Relaxed structures from a DFT study of the reaction N-H* + Hf(NEt2)4 → N-Hf(NEt2)3* + HNEt2 (first ligand exchange) on β-Si3N4(0001) with 6.0 NH2 and 6.0 NH per nm²

They can include metastable forms and reference structures, such as a clean host or a free molecule. Learned potentials proposed many of the starting structures, and made any amorphous part.

A molecule (C16H40HfN4), relaxed in r2SCAN+rVV10:
61
C16H40HfN4
Hf -0.117 0.101 0.059
C 3.111 0.334 2.661
C 2.563 1.173 1.508
N 1.852 0.398 0.509
C 2.704 -0.383 -0.384
C 3.468 0.441 -1.418
H 2.3 -0.195 3.166
H 3.828 -0.41 2.311
H 3.62 0.966 3.393
H 1.879 1.924 1.912
H 3.387 1.739 1.051
H 3.406 -1.005 0.191
H 2.072 -1.103 -0.927
H 2.77 0.969 -2.069
H 4.118 1.178 -0.944
H 4.095 -0.204 -2.038
C 0.621 -3.873 -0.478
C 0.399 -2.935 0.706
N -0.538 -1.856 0.425
C -1.939 -2.261 0.474
C -2.504 -2.354 1.888
H 1.321 -4.671 -0.218
H 1.026 -3.323 -1.33
H -0.311 -4.342 -0.799
H 0.061 -3.521 1.573
H 1.357 -2.495 0.999
H -2.077 -3.219 -0.047
H -2.537 -1.535 -0.092
H -2.464 -1.375 2.368
H -1.933 -3.056 2.499
H -3.543 -2.692 1.874
C -0.634 2.631 3.044
C -0.973 1.243 2.506
N -1.444 1.221 1.129
C -2.7 1.913 0.937
C -3.347 1.591 -0.399
H 0.048 3.151 2.369
H -1.534 3.239 3.144
H -0.167 2.564 4.029
H -1.711 0.769 3.176
H -0.07 0.607 2.58
H -2.569 3.004 1.014
H -3.394 1.638 1.75
H -3.571 0.525 -0.476
H -4.28 2.144 -0.513
H -2.688 1.849 -1.229
C 0.221 2.747 -1.717
C -0.14 1.604 -2.656
N -0.439 0.37 -1.948
C -0.971 -0.66 -2.829
C 0.04 -1.219 -3.828
H -0.599 2.971 -1.03
H 0.445 3.652 -2.284
H 1.106 2.504 -1.121
H -1.017 1.897 -3.258
H 0.683 1.469 -3.375
H -1.839 -0.261 -3.381
H -1.343 -1.485 -2.213
H -0.402 -2.029 -4.411
H 0.914 -1.612 -3.303
H 0.383 -0.456 -4.528

A slab (C16H85HfN73Si45), relaxed in r2SCAN+rVV10 with the first 60 atoms held:
220
Lattice="13.1581 0 0 -6.5791 11.3953 0 0 0 30" pbc="T T F"
H 10.907 0.976 6
H 6.859 1.361 6
H 1.971 1.461 6
H 4.328 4.775 6
H 0.28 5.159 6
H 8.55 5.26 6
H -2.251 8.573 6
H 6.859 8.958 6
H 1.971 9.058 6
H 4.546 1.866 6.36
H -0.657 2.727 6.36
H 9.269 3.005 6.359
H -2.033 5.664 6.36
H 5.922 6.525 6.36
H 2.689 6.803 6.359
H 4.546 9.463 6.36
H -0.657 10.323 6.36
H -3.89 10.602 6.359
N 8.772 0 7.197
Si 10.487 0.212 7.197
Si 7.731 1.379 7.197
Si 1.52 2.207 7.197
N -0.203 2.392 7.197
N 4.609 2.426 7.197
N 8.752 2.779 7.197
N 2.193 3.798 7.197
Si 3.908 4.011 7.197
Si 1.152 5.177 7.197
Si 8.099 6.006 7.197
N -1.97 6.225 7.197
N 6.376 6.191 7.197
N 2.173 6.577 7.197
N -4.386 7.597 7.197
Si -2.672 7.809 7.197
Si 7.731 8.975 7.197
Si 1.52 9.804 7.197
N -0.203 9.989 7.197
N 4.609 10.023 7.197
N -4.406 10.375 7.197
N 4.386 0 8.649
N 10.985 1.02 8.649
N 1.97 1.372 8.649
N 6.783 1.406 8.649
Si 5.059 1.591 8.649
Si -1.152 2.42 8.649
Si 9.251 3.586 8.649
N -2.193 3.799 8.649
N 4.406 4.818 8.649
N 0.203 5.205 8.649
N 8.549 5.171 8.649
Si -1.52 5.389 8.649
Si 5.427 6.218 8.649
Si 2.672 7.384 8.649
N 4.386 7.597 8.649
N -2.173 8.617 8.649
N 1.97 8.969 8.649
N 6.782 9.003 8.649
Si 5.059 9.188 8.649
Si -1.152 10.017 8.649
Si -3.908 11.183 8.649
N 8.772 0 10.133
Si 10.493 0.201 10.103
Si 7.739 1.391 10.101
Si 1.506 2.208 10.101
N -0.219 2.391 10.095
N 4.618 2.414 10.094
N 8.761 2.792 10.095
N 2.193 3.798 10.131
Si 3.914 3.999 10.102
Si 1.159 5.189 10.102
Si 8.085 6.005 10.103
N -1.962 6.211 10.095
N 6.36 6.19 10.095
N 2.18 6.591 10.095
N -4.386 7.596 10.132
Si -2.665 7.797 10.101
Si 7.738 8.987 10.1
Si 1.505 9.804 10.102
N -0.219 9.989 10.094
N 4.617 10.01 10.094
N -4.398 10.388 10.094
N 4.387 0.002 11.646
N 10.992 1 11.56
N 1.952 1.375 11.555
N 6.796 1.423 11.555
Si 5.076 1.588 11.555
Si -1.161 2.406 11.558
Si 9.248 3.6 11.558
N -2.191 3.796 11.648
N 4.411 4.802 11.557
N 0.216 5.217 11.556
N 8.531 5.173 11.558
Si -1.503 5.383 11.555
Si 5.416 6.208 11.557
Si 2.664 7.401 11.557
N 4.384 7.596 11.649
N -2.166 8.598 11.555
N 1.947 8.973 11.557
N 6.793 9.018 11.554
Si 5.072 9.183 11.555
Si -1.164 10.006 11.555
Si -3.91 11.199 11.554
N -0.154 2.422 12.94
N 4.559 2.453 12.936
N 8.76 2.724 12.941
N -2.016 6.246 12.937
N 6.421 6.219 12.94
N 2.176 6.518 12.938
N -0.162 10.022 12.938
N 4.55 10.04 12.938
N -4.397 10.318 12.935
Si 10.474 0.225 13.024
Si 7.724 1.366 13.019
Si 1.541 2.208 13.018
Si 3.898 4.026 13.019
Si 1.143 5.158 13.02
Si 8.116 6.005 13.022
Si -2.68 7.818 13.017
Si 7.73 8.957 13.01
Si 1.531 9.81 13.021
N 8.768 0.001 13.187
N 2.194 3.798 13.185
N -4.384 7.594 13.18
H 4.137 1.819 13.615
H 9.514 2.675 13.626
H -0.488 3.106 13.619
H -2.431 5.614 13.621
H 2.934 6.47 13.618
H 6.086 6.9 13.622
H 4.106 9.405 13.603
H -3.639 10.272 13.615
H -0.501 10.702 13.618
N 10.93 1.113 14.431
N 6.71 1.309 14.417
N 2.114 1.374 14.42
N 4.339 4.925 14.434
N 0.142 5.086 14.429
N 8.674 5.177 14.434
N -2.234 8.716 14.424
N 6.719 8.898 14.41
N 2.09 8.964 14.411
H 11.913 1.342 14.501
H 6.043 2.061 14.524
H 1.801 8.004 14.527
H 6.016 9.622 14.47
H 1.792 0.427 14.56
H 8.366 4.225 14.573
H 5.321 5.129 14.557
H -0.523 5.837 14.557
H -1.25 8.906 14.551
H 10.599 0.717 15.305
H 7.21 1.14 15.278
H 2.052 1.911 15.274
H 3.935 4.558 15.286
H 0.653 4.906 15.282
H 8.602 5.716 15.286
H -2.655 8.388 15.283
H 7.222 8.8 15.281
H 2.114 9.459 15.292
H 4.011 7.96 15.874
H -0.947 10.534 16.082
H 6.25 11.141 16.172
H 2.515 6.405 16.425
H 8.971 2.027 16.48
H 4.96 9.27 16.519
H 6.206 7.14 16.587
H 1.134 7.488 16.607
H 0.144 1.352 16.713
H 1.343 11.132 16.745
C 4.437 8.352 16.807
H 11.375 2.347 16.868
C 0.034 0.314 17.03
H -0.245 9.219 17.053
C -0.587 10.256 17.074
C 1.825 6.843 17.152
H 9.273 3.554 17.304
C 5.449 7.345 17.347
H -5.553 11.338 17.299
H 6.746 0.836 17.44
C 9.321 2.469 17.416
C 0.537 11.194 17.499
H 1.249 6.031 17.604
H 4.976 6.392 17.595
C 10.743 2.035 17.71
N 3.393 8.726 17.754
H -1.432 10.324 17.762
N 10.858 0.606 17.94
C 12.236 0.2 18.213
H 8.638 2.171 18.216
C 2.57 7.619 18.234
H 5.943 7.721 18.248
H 11.122 2.583 18.592
H 5.659 10.543 18.553
Hf 3.111 10.5 18.73
H 3.176 6.908 18.818
N 1.123 10.948 18.807
H 1.835 8.026 18.942
H 12.646 0.778 19.06
H 5.936 0.322 19.627
H -0.835 9.174 19.675
C 0.199 11.075 19.923
H 4.355 8.212 20.27
H 9.171 1.262 20.538
C -0.327 9.744 20.454
H 10.93 1.427 20.614
N 3.643 10.126 20.67
H 7.275 0.199 20.752
H 0.504 9.142 20.826
C 4.164 8.848 21.138
C 10.045 1.148 21.189
H -1.027 9.902 21.279
H 2.292 7.878 21.635
H 5.14 9.011 21.625
C 3.588 11.125 21.726
H 9.929 1.859 22.008
C 3.251 8.101 22.107
H 4.5 11.058 22.343
H 3.71 7.156 22.409
H 2.747 10.931 22.409
H 3.059 8.68 23.011

A slab (C16H85HfN73Si45), relaxed in r2SCAN+rVV10 with the first 60 atoms held:
220
Lattice="13.1581 0 0 -6.5791 11.3953 0 0 0 30" pbc="T T F"
H 10.907 0.976 6
H 6.859 1.361 6
H 1.971 1.461 6
H 4.328 4.775 6
H 0.28 5.159 6
H 8.55 5.26 6
H -2.251 8.573 6
H 6.859 8.958 6
H 1.971 9.058 6
H 4.546 1.866 6.36
H -0.657 2.727 6.36
H 9.269 3.005 6.359
H -2.033 5.664 6.36
H 5.922 6.525 6.36
H 2.689 6.803 6.359
H 4.546 9.463 6.36
H -0.657 10.323 6.36
H -3.89 10.602 6.359
N 8.772 0 7.197
Si 10.487 0.212 7.197
Si 7.731 1.379 7.197
Si 1.52 2.207 7.197
N -0.203 2.392 7.197
N 4.609 2.426 7.197
N 8.752 2.779 7.197
N 2.193 3.798 7.197
Si 3.908 4.011 7.197
Si 1.152 5.177 7.197
Si 8.099 6.006 7.197
N -1.97 6.225 7.197
N 6.376 6.191 7.197
N 2.173 6.577 7.197
N -4.386 7.597 7.197
Si -2.672 7.809 7.197
Si 7.731 8.975 7.197
Si 1.52 9.804 7.197
N -0.203 9.989 7.197
N 4.609 10.023 7.197
N -4.406 10.375 7.197
N 4.386 0 8.649
N 10.985 1.02 8.649
N 1.97 1.372 8.649
N 6.783 1.406 8.649
Si 5.059 1.591 8.649
Si -1.152 2.42 8.649
Si 9.251 3.586 8.649
N -2.193 3.799 8.649
N 4.406 4.818 8.649
N 0.203 5.205 8.649
N 8.549 5.171 8.649
Si -1.52 5.389 8.649
Si 5.427 6.218 8.649
Si 2.672 7.384 8.649
N 4.386 7.597 8.649
N -2.173 8.617 8.649
N 1.97 8.969 8.649
N 6.782 9.003 8.649
Si 5.059 9.188 8.649
Si -1.152 10.017 8.649
Si -3.908 11.183 8.649
N 8.772 0 10.132
Si 10.494 0.201 10.103
Si 7.739 1.391 10.101
Si 1.506 2.208 10.101
N -0.219 2.391 10.095
N 4.617 2.414 10.094
N 8.761 2.792 10.095
N 2.193 3.798 10.131
Si 3.914 3.999 10.102
Si 1.16 5.189 10.102
Si 8.085 6.005 10.103
N -1.962 6.21 10.095
N 6.36 6.19 10.095
N 2.181 6.591 10.095
N -4.386 7.596 10.133
Si -2.665 7.796 10.101
Si 7.738 8.987 10.101
Si 1.505 9.805 10.102
N -0.22 9.99 10.094
N 4.617 10.01 10.094
N -4.398 10.388 10.094
N 4.386 0.002 11.647
N 10.992 1 11.56
N 1.952 1.375 11.555
N 6.795 1.423 11.554
Si 5.076 1.588 11.555
Si -1.161 2.406 11.558
Si 9.249 3.6 11.558
N -2.191 3.796 11.648
N 4.411 4.803 11.557
N 0.216 5.217 11.556
N 8.531 5.173 11.558
Si -1.503 5.383 11.555
Si 5.416 6.208 11.557
Si 2.665 7.401 11.558
N 4.384 7.597 11.65
N -2.167 8.598 11.556
N 1.947 8.973 11.557
N 6.794 9.017 11.554
Si 5.073 9.184 11.556
Si -1.164 10.006 11.555
Si -3.91 11.199 11.555
N -0.154 2.421 12.94
N 4.558 2.453 12.935
N 8.759 2.724 12.94
N -2.016 6.246 12.937
N 6.421 6.219 12.94
N 2.176 6.518 12.938
N -0.162 10.021 12.938
N 4.551 10.042 12.939
N -4.398 10.318 12.936
Si 10.473 0.226 13.024
Si 7.723 1.367 13.018
Si 1.541 2.208 13.018
Si 3.897 4.027 13.018
Si 1.143 5.158 13.02
Si 8.116 6.004 13.022
Si -2.679 7.818 13.017
Si 7.73 8.956 13.011
Si 1.531 9.81 13.021
N 8.768 0.002 13.186
N 2.194 3.798 13.184
N -4.383 7.593 13.181
H 4.139 1.819 13.614
H 9.513 2.675 13.625
H -0.488 3.106 13.619
H -2.43 5.614 13.621
H 2.935 6.469 13.617
H 6.087 6.901 13.621
H 4.107 9.407 13.603
H -3.641 10.274 13.617
H -0.501 10.701 13.619
N 10.926 1.119 14.431
N 6.71 1.31 14.415
N 2.115 1.375 14.42
N 4.338 4.925 14.434
N 0.141 5.085 14.428
N 8.673 5.177 14.435
N -2.232 8.715 14.426
N 6.718 8.891 14.409
N 2.092 8.964 14.41
H 11.909 1.345 14.504
H 6.045 2.063 14.525
H 1.804 8.004 14.527
H 6.015 9.615 14.475
H 1.792 0.429 14.563
H 8.368 4.223 14.573
H 5.32 5.13 14.557
H -0.521 5.837 14.56
H -1.249 8.906 14.553
H 10.588 0.728 15.304
H 7.209 1.137 15.276
H 2.057 1.913 15.273
H 3.935 4.555 15.285
H 0.654 4.901 15.28
H 8.599 5.715 15.288
H -2.656 8.389 15.284
H 7.218 8.781 15.281
H 2.12 9.458 15.291
H 4.006 7.926 15.877
H -1.026 10.55 16.133
H 6.228 11.118 16.151
H 2.461 6.408 16.425
H 8.979 2.04 16.542
H 4.978 9.213 16.532
H 6.189 7.073 16.618
H 1.102 7.52 16.608
H 0.141 1.33 16.669
H 1.303 11.088 16.695
C 4.432 8.307 16.815
H 11.393 2.361 16.899
C 0.033 0.295 16.996
C -0.647 10.308 17.129
C 1.779 6.858 17.152
H -0.348 9.257 17.152
H -5.549 11.316 17.244
H 6.775 0.869 17.384
H 9.3 3.568 17.359
C 5.417 7.279 17.363
C 9.345 2.483 17.472
C 0.528 11.215 17.472
H 1.185 6.058 17.602
H 4.926 6.329 17.588
C 10.769 2.042 17.746
N 3.389 8.705 17.752
H -1.466 10.446 17.837
N 10.881 0.61 17.957
C 12.262 0.193 18.201
C 2.541 7.618 18.234
H 8.673 2.186 18.282
H 5.893 7.638 18.281
H 5.685 10.539 18.548
H 11.16 2.577 18.63
Hf 3.124 10.493 18.707
H 3.13 6.896 18.822
N 1.153 11.004 18.766
H 1.814 8.045 18.94
H 12.694 0.775 19.032
H 6.068 0.556 19.618
H -0.928 9.456 19.814
C 0.291 11.259 19.911
C -0.312 10.001 20.53
H 3.964 8.169 20.637
H 7.445 0.382 20.688
N 3.619 10.206 20.654
H 9.942 0.869 20.786
H 0.488 9.335 20.86
H 12.369 0.365 21.311
C 4.031 8.997 21.348
C 10.231 0.035 21.445
H -0.927 10.249 21.399
H 5.091 9.058 21.64
C 11.585 0.359 22.07
H 9.466 0.011 22.236
H 2.139 8.595 22.328
H 11.558 1.34 22.548
C 3.198 8.667 22.583
H 5.28 11.023 22.832
H 3.516 7.714 23.011
H 3.305 9.428 23.358

A slab (C16H85HfN73Si45), relaxed in r2SCAN+rVV10 with the first 60 atoms held:
220
Lattice="13.1581 0 0 -6.5791 11.3953 0 0 0 30" pbc="T T F"
H 10.907 0.976 6
H 6.859 1.361 6
H 1.971 1.461 6
H 4.328 4.775 6
H 0.28 5.159 6
H 8.55 5.26 6
H -2.251 8.573 6
H 6.859 8.958 6
H 1.971 9.058 6
H 4.546 1.866 6.36
H -0.657 2.727 6.36
H 9.269 3.005 6.359
H -2.033 5.664 6.36
H 5.922 6.525 6.36
H 2.689 6.803 6.359
H 4.546 9.463 6.36
H -0.657 10.323 6.36
H -3.89 10.602 6.359
N 8.772 0 7.197
Si 10.487 0.212 7.197
Si 7.731 1.379 7.197
Si 1.52 2.207 7.197
N -0.203 2.392 7.197
N 4.609 2.426 7.197
N 8.752 2.779 7.197
N 2.193 3.798 7.197
Si 3.908 4.011 7.197
Si 1.152 5.177 7.197
Si 8.099 6.006 7.197
N -1.97 6.225 7.197
N 6.376 6.191 7.197
N 2.173 6.577 7.197
N -4.386 7.597 7.197
Si -2.672 7.809 7.197
Si 7.731 8.975 7.197
Si 1.52 9.804 7.197
N -0.203 9.989 7.197
N 4.609 10.023 7.197
N -4.406 10.375 7.197
N 4.386 0 8.649
N 10.985 1.02 8.649
N 1.97 1.372 8.649
N 6.783 1.406 8.649
Si 5.059 1.591 8.649
Si -1.152 2.42 8.649
Si 9.251 3.586 8.649
N -2.193 3.799 8.649
N 4.406 4.818 8.649
N 0.203 5.205 8.649
N 8.549 5.171 8.649
Si -1.52 5.389 8.649
Si 5.427 6.218 8.649
Si 2.672 7.384 8.649
N 4.386 7.597 8.649
N -2.173 8.617 8.649
N 1.97 8.969 8.649
N 6.782 9.003 8.649
Si 5.059 9.188 8.649
Si -1.152 10.017 8.649
Si -3.908 11.183 8.649
N 8.773 0 10.131
Si 10.493 0.2 10.103
Si 7.739 1.391 10.1
Si 1.506 2.207 10.102
N -0.219 2.39 10.095
N 4.617 2.414 10.094
N 8.761 2.792 10.095
N 2.193 3.798 10.131
Si 3.914 3.999 10.102
Si 1.16 5.188 10.102
Si 8.085 6.005 10.103
N -1.961 6.211 10.095
N 6.36 6.19 10.096
N 2.181 6.59 10.094
N -4.386 7.596 10.131
Si -2.664 7.797 10.102
Si 7.738 8.987 10.1
Si 1.505 9.804 10.101
N -0.22 9.99 10.093
N 4.618 10.01 10.095
N -4.398 10.389 10.094
N 4.386 0.002 11.645
N 10.992 1 11.56
N 1.95 1.375 11.558
N 6.796 1.422 11.553
Si 5.077 1.588 11.555
Si -1.163 2.406 11.558
Si 9.248 3.6 11.558
N -2.192 3.797 11.65
N 4.412 4.801 11.558
N 0.216 5.214 11.557
N 8.532 5.173 11.558
Si -1.503 5.383 11.556
Si 5.416 6.207 11.558
Si 2.665 7.402 11.555
N 4.385 7.596 11.65
N -2.166 8.599 11.556
N 1.945 8.972 11.554
N 6.795 9.017 11.555
Si 5.074 9.183 11.555
Si -1.165 10.007 11.554
Si -3.911 11.199 11.555
N -0.156 2.42 12.94
N 4.56 2.453 12.936
N 8.757 2.722 12.94
N -2.011 6.249 12.939
N 6.424 6.219 12.939
N 2.179 6.512 12.931
N -0.162 10.023 12.935
N 4.554 10.041 12.94
N -4.398 10.319 12.935
Si 10.475 0.224 13.024
Si 7.723 1.363 13.016
Si 1.538 2.205 13.022
Si 3.897 4.025 13.02
Si 1.144 5.156 13.02
Si 8.119 6.006 13.022
Si -2.675 7.821 13.02
Si 7.732 8.957 13.012
Si 1.53 9.808 13.019
N 2.193 3.794 13.189
N -4.38 7.594 13.184
N 2.191 11.394 13.188
H 4.152 1.818 13.621
H 9.508 2.679 13.628
H -0.5 3.091 13.626
H -2.42 5.617 13.626
H 2.938 6.466 13.611
H 6.088 6.897 13.623
H 4.106 9.403 13.599
H -3.642 10.279 13.619
H -0.502 10.7 13.617
N 10.928 1.109 14.438
N 6.708 1.298 14.41
N 2.097 1.37 14.431
N 4.337 4.929 14.431
N 0.15 5.096 14.436
N 8.676 5.174 14.433
N -2.232 8.72 14.43
N 2.076 8.946 14.395
N 6.724 8.895 14.414
H 11.913 1.316 14.534
H 6.054 2.057 14.545
H 1.788 7.985 14.5
H 6.024 9.621 14.488
H 1.771 0.424 14.57
H 8.362 4.223 14.569
H 5.317 5.131 14.567
H -0.504 5.853 14.578
H -1.25 8.922 14.561
H 10.564 0.715 15.299
H 7.197 1.076 15.264
H 2.035 1.908 15.284
H 3.906 4.599 15.284
H 0.658 4.884 15.284
H 8.609 5.711 15.286
H -2.658 8.394 15.286
H 7.227 8.775 15.282
H 2.196 9.405 15.287
H 4.21 7.956 15.65
H 2.389 6.837 16.278
H 6.154 11.037 16.271
H -1.798 10.689 16.478
H 8.85 1.755 16.561
H 4.872 9.275 16.587
H 0.627 10.661 16.563
C 4.382 8.301 16.68
H 6.261 7.242 16.819
H 0.392 8.194 16.822
H 0.039 1.184 16.981
H 11.25 2.105 17.084
C 13.06 0.123 17.194
H 6.595 0.781 17.22
C 2.288 7.277 17.284
H 9.148 3.288 17.375
H 4.895 6.326 17.44
C 5.327 7.327 17.379
N 3.096 8.485 17.356
C -1.323 10.531 17.45
C 0.096 11.095 17.424
C 9.167 2.205 17.506
H 0.259 6.585 17.546
H -5.702 11.108 17.471
C 0.819 7.523 17.571
H -1.324 9.462 17.672
C 10.566 1.746 17.866
N 10.678 0.305 18.016
H 2.664 6.509 17.98
H -1.93 11.036 18.204
H 8.442 1.93 18.274
C 5.473 11.298 18.32
H 5.556 7.658 18.396
Hf 2.81 10.17 18.508
H 0.666 7.977 18.555
H 5.479 10.23 18.59
N 0.904 10.886 18.614
H 10.89 2.243 18.798
H 12.406 0.431 19.222
H 6.291 0.936 19.558
C 6.928 0.08 19.828
H 3.2 7.583 20.037
H -1.279 10.069 20.176
H 7.741 0.501 20.434
N 3.28 9.617 20.407
C -0.43 10.501 20.707
H 10.094 0.228 20.88
C 3.428 8.246 20.877
H 0.227 9.687 21.015
H 4.475 8.037 21.143
H 5.728 10.471 21.312
C 3.568 10.652 21.391
H -0.801 11 21.606
H 1.482 8.019 21.809
C 2.536 7.878 22.058
C 4.936 10.536 22.06
H 2.79 10.684 22.171
H 2.685 6.831 22.331
H 11.703 0.015 22.686
H 5 9.653 22.698
H 2.758 8.483 22.939

A slab (C12H74HfN72Si45), relaxed in r2SCAN+rVV10 with the first 60 atoms held:
204
Lattice="13.1581 0 0 -6.5791 11.3953 0 0 0 30" pbc="T T F"
H 10.907 0.976 6
H 6.859 1.361 6
H 1.971 1.461 6
H 4.328 4.775 6
H 0.28 5.159 6
H 8.55 5.26 6
H -2.251 8.573 6
H 6.859 8.958 6
H 1.971 9.058 6
H 4.546 1.866 6.36
H -0.657 2.727 6.36
H 9.269 3.005 6.359
H -2.033 5.664 6.36
H 5.922 6.525 6.36
H 2.689 6.803 6.359
H 4.546 9.463 6.36
H -0.657 10.323 6.36
H -3.89 10.602 6.359
N 8.772 0 7.197
Si 10.487 0.212 7.197
Si 7.731 1.379 7.197
Si 1.52 2.207 7.197
N -0.203 2.392 7.197
N 4.609 2.426 7.197
N 8.752 2.779 7.197
N 2.193 3.798 7.197
Si 3.908 4.011 7.197
Si 1.152 5.177 7.197
Si 8.099 6.006 7.197
N -1.97 6.225 7.197
N 6.376 6.191 7.197
N 2.173 6.577 7.197
N -4.386 7.597 7.197
Si -2.672 7.809 7.197
Si 7.731 8.975 7.197
Si 1.52 9.804 7.197
N -0.203 9.989 7.197
N 4.609 10.023 7.197
N -4.406 10.375 7.197
N 4.386 0 8.649
N 10.985 1.02 8.649
N 1.97 1.372 8.649
N 6.783 1.406 8.649
Si 5.059 1.591 8.649
Si -1.152 2.42 8.649
Si 9.251 3.586 8.649
N -2.193 3.799 8.649
N 4.406 4.818 8.649
N 0.203 5.205 8.649
N 8.549 5.171 8.649
Si -1.52 5.389 8.649
Si 5.427 6.218 8.649
Si 2.672 7.384 8.649
N 4.386 7.597 8.649
N -2.173 8.617 8.649
N 1.97 8.969 8.649
N 6.782 9.003 8.649
Si 5.059 9.188 8.649
Si -1.152 10.017 8.649
Si -3.908 11.183 8.649
Si 10.491 0.2 10.098
Si 7.739 1.39 10.101
Si 1.507 2.209 10.101
N -0.216 2.395 10.091
N 4.614 2.412 10.091
N 8.761 2.792 10.095
N 2.192 3.801 10.132
Si 3.913 3.997 10.1
Si 1.16 5.193 10.104
Si 8.084 6.006 10.102
N -1.962 6.211 10.094
N 6.358 6.191 10.096
N 2.179 6.598 10.102
N 8.77 7.597 10.131
Si -2.666 7.796 10.099
Si 7.736 8.987 10.1
Si 1.507 9.801 10.115
N -0.218 9.984 10.095
N 4.613 10.007 10.093
N -4.402 10.389 10.093
N 2.193 11.394 10.132
N 10.996 1.003 11.546
Si 5.074 1.578 11.547
Si -1.161 2.411 11.549
N 1.951 1.375 11.556
N 6.794 1.428 11.552
Si 9.248 3.603 11.557
N -2.191 3.799 11.643
N 4.412 4.796 11.556
N 0.22 5.228 11.561
N 8.527 5.174 11.557
Si -1.502 5.385 11.555
Si 5.412 6.205 11.556
Si 2.659 7.409 11.569
N -2.17 8.595 11.553
N 1.943 8.981 11.588
N 6.788 9.018 11.554
Si 5.067 9.18 11.553
Si -1.163 10 11.555
Si -3.912 11.197 11.553
N -2.195 11.389 11.638
N 4.381 7.594 11.653
N -0.151 2.439 12.926
N 4.545 2.432 12.925
N 8.757 2.733 12.942
N -2.025 6.244 12.935
N 6.416 6.218 12.939
N -0.168 10.028 12.941
N 4.538 10.042 12.93
N -4.402 10.318 12.935
Si 10.473 0.236 13.007
Si 7.721 1.376 13.017
Si 1.538 2.212 13.017
Si 3.901 4.008 13.01
Si 1.146 5.163 13.026
Si 8.11 6.003 13.021
N 2.182 6.528 12.961
Si -2.692 7.815 13.009
Si 7.722 8.959 13.011
Si 1.527 9.825 13.07
N 8.77 0.021 13.178
N 2.197 3.801 13.187
N 8.763 7.594 13.177
H 4.129 1.8 13.607
H 9.514 2.673 13.625
H -0.491 3.117 13.607
H -2.44 5.611 13.617
H 2.952 6.454 13.625
H 6.078 6.893 13.625
H 4.127 9.413 13.616
H -3.643 10.267 13.614
H -0.525 10.704 13.615
N 10.966 1.119 14.399
N 6.7 1.308 14.409
H 11.953 1.341 14.423
N 2.086 1.374 14.43
N 4.385 4.87 14.427
N 0.136 5.082 14.426
N 8.669 5.18 14.433
N -2.249 8.714 14.412
N 6.713 8.91 14.418
H 1.768 0.422 14.548
H 6.021 2.046 14.53
H 5.378 5.049 14.519
H 1.805 8.06 14.468
H -1.262 8.887 14.533
H 6.046 9.667 14.493
H 8.376 4.224 14.573
H -0.533 5.828 14.558
N 1.961 9.069 14.557
H 10.704 0.623 15.245
H 7.177 1.102 15.275
H 1.982 1.902 15.286
H 4.01 4.476 15.28
H 0.633 4.881 15.283
H 8.616 5.717 15.287
H -2.665 8.377 15.269
H 7.23 8.797 15.281
H 4.326 6.948 15.607
H -0.447 10.151 15.811
H 4.602 8.575 16.188
H 6.194 11.045 16.261
H 4.456 0.271 16.547
H 8.761 1.016 16.485
C 4.322 7.555 16.521
H 2.666 5.595 16.644
Hf 2.3 9.419 16.573
H 0.427 6.741 16.785
C -0.671 10.109 16.88
H 10.287 1.685 16.958
H 6.391 7.129 16.987
H -1.401 9.293 17.02
H 12.427 1.172 17.08
N 2.984 7.601 17.106
C 12.578 0.102 17.236
N 3.534 10.978 17.176
C 5.242 0.034 17.269
H 5.969 0.85 17.261
C 9.543 0.932 17.251
C 2.439 6.308 17.455
C 5.41 7.051 17.462
N 0.564 9.8 17.585
H 5.246 6 17.708
C 0.934 6.345 17.668
H 0.553 5.339 17.862
C 4.789 10.847 17.908
H -6.267 11.375 17.856
H 4.999 9.782 18.051
H -1.788 11.388 18.261
H 2.92 5.903 18.359
H 5.424 7.615 18.398
H 0.663 6.974 18.515
C 8.947 1.326 18.6
H 8.599 2.362 18.563
H 8.099 0.689 18.849
H 4.686 11.26 18.922
C 0.365 9.697 19.022
H -0.414 8.942 19.229
H 9.681 1.258 19.405
H -0.031 10.641 19.424
H 2.032 8.376 19.5
H 2.408 10.092 19.631
C 1.628 9.345 19.795
H 1.413 9.314 20.865
